Relaxed surfaces of CsZn2Bi2 (I4/mmm)

Miller indices refer to the conventional cell with roughly a = 4.3 Å, c = 17.8 Å. A slab's termination, or an adsorbate's site, needn't be the most stable one. Unless it was free, the lattice is the bulk crystal's, which may come from another functional.

A (001) slab (8 Bi, 4 Cs and 8 Zn atoms), relaxed in r2SCAN:
20
Lattice="6.064 0 0 0 6.064 0 0 0 34" pbc="T T F"
Cs 0 0 8.6
Bi 3.032 0 10.774
Bi 0 3.032 10.774
Zn 1.511 1.511 12.577
Zn 4.553 1.511 12.577
Zn 1.511 4.553 12.577
Zn 4.553 4.553 12.577
Bi 0 0 14.39
Bi 3.032 3.032 14.37
Cs 3.032 0 17
Cs 0 3.032 17
Bi 0 0 19.63
Bi 3.032 3.032 19.61
Zn 1.521 1.521 21.423
Zn 4.543 1.521 21.423
Zn 1.521 4.543 21.423
Zn 4.543 4.543 21.423
Bi 3.032 0 23.226
Bi 0 3.032 23.226
Cs 3.032 3.032 25.4

A (001) slab (4 Bi, 2 Cs and 4 Zn atoms), relaxed in r2SCAN with the first 4 atoms held:
10
Lattice="4.2879 0 0 0 4.2879 0 0 0 31.3949" pbc="T T F"
Cs 0 0 14.395
Bi 2.144 2.144 17
Zn 2.144 0 18.8
Zn 0 2.144 18.8
Bi 0 0 8.09
Zn 2.144 0 9.966
Zn 0 2.144 9.966
Bi 2.144 2.144 11.807
Bi 0 0 20.578
Cs 2.144 2.144 22.709

A (103) slab (10 Bi, 5 Cs and 10 Zn atoms), relaxed in r2SCAN:
25
Lattice="4.2879 0 0 -2.144 10.908 0 0 0 31.9643" pbc="T T F"
Zn 2.144 3.476 8.76
Bi 2.144 0.785 8.904
Cs 2.144 8.407 9.03
Bi 0 5.035 9.072
Zn 0 2.328 10.052
Zn 2.144 0.832 11.678
Cs 2.144 5.554 12.409
Bi 0 8.958 12.443
Bi 0 2.248 12.876
Zn 2.144 10.465 13.378
Zn 0 9.446 15.166
Bi 0 6.694 15.755
Cs 2.144 3.323 15.982
Bi 2.144 10.86 16.21
Zn 2.144 8.108 16.798
Zn 0 7.089 18.587
Bi 0 4.398 19.089
Bi 2.144 8.596 19.521
Cs 2.144 1.092 19.555
Zn 2.144 5.814 20.286
Zn 0 4.317 21.913
Bi 0 1.611 22.892
Cs 0 9.147 22.934
Bi 2.144 5.861 23.06
Zn 2.144 3.17 23.205

A (105) slab (24 Bi, 12 Cs and 24 Zn atoms), relaxed in r2SCAN:
60
Lattice="8.5758 0 0 -2.144 13.8755 0 0 0 32.7152" pbc="T T F"
Cs 0.009 0.517 8.3
Bi 2.319 3.386 8.811
Bi 6.257 3.371 8.815
Zn 2.161 5.992 9.447
Zn 6.419 5.977 9.439
Zn 0.001 4.458 10.2
Bi -0.007 7.349 10.218
Bi 4.299 7.434 10.172
Zn 4.289 4.597 10.463
Cs 2.128 10.539 10.861
Cs 6.453 10.515 11.093
Zn 2.164 2.709 11.502
Zn 6.414 2.711 11.509
Bi 0.04 13.748 11.482
Bi 4.249 13.742 11.485
Zn 0 0.989 12.829
Zn 4.29 1.014 12.895
Bi 0.002 3.738 13.006
Bi 4.288 3.736 13.113
Cs 2.158 7.058 13.539
Cs 6.42 7.047 13.558
Zn 0.001 13.213 14.215
Zn 4.286 13.252 14.226
Bi 4.263 10.413 14.311
Bi 0.023 10.368 14.359
Bi 0.009 0.552 15.623
Zn 2.145 11.634 15.637
Zn 6.43 11.631 15.583
Bi 4.279 0.527 15.668
Cs 6.458 3.924 16.357
Cs 2.118 3.951 16.358
Bi 4.297 7.348 17.047
Bi -0.009 7.323 17.092
Zn 0.001 10.119 17.133
Zn 4.287 10.117 17.078
Bi 2.169 11.337 18.404
Bi 6.409 11.382 18.356
Zn 2.146 8.499 18.489
Zn 6.431 8.537 18.5
Cs 2.156 0.828 19.157
Cs 6.418 0.817 19.176
Bi 4.288 4.139 19.602
Bi -0.002 4.136 19.709
Zn 4.286 6.861 19.82
Zn 0 6.886 19.887
Zn 2.162 5.164 21.206
Zn 6.412 5.165 21.213
Bi 2.183 8.008 21.23
Bi 6.391 8.003 21.233
Cs -0.021 11.235 21.622
Cs 4.304 11.211 21.854
Zn 4.287 3.277 22.253
Bi 4.277 0.44 22.543
Bi 0.007 0.525 22.497
Zn -0.001 3.417 22.515
Zn 2.157 1.898 23.276
Zn 6.415 1.883 23.268
Bi 2.319 4.504 23.901
Bi 6.256 4.488 23.904
Cs -0.009 7.358 24.415

A (101) slab (8 Bi, 4 Cs and 8 Zn atoms), relaxed in r2SCAN:
20
Lattice="4.2879 0 0 -2.144 9.0671 0 0 0 31.8133" pbc="T T F"
Bi 2.144 1.924 8.085
Zn 0 3.176 9.074
Cs 2.144 7.966 9.475
Zn 2.144 3.116 10.663
Bi 0 4.911 11.203
Bi 2.144 0.945 12.51
Zn 0 2.713 12.921
Cs 2.144 6.855 13.801
Zn 2.144 2.399 14.884
Bi 0 4.001 15.503
Bi 0 9.063 16.31
Zn 0 1.599 16.93
Cs 2.144 6.21 18.013
Zn 2.144 1.285 18.892
Bi 0 3.053 19.303
Bi 0 8.154 20.611
Zn 0 0.882 21.15
Cs 2.144 5.098 22.338
Zn 2.144 0.822 22.74
Bi 0 2.074 23.728
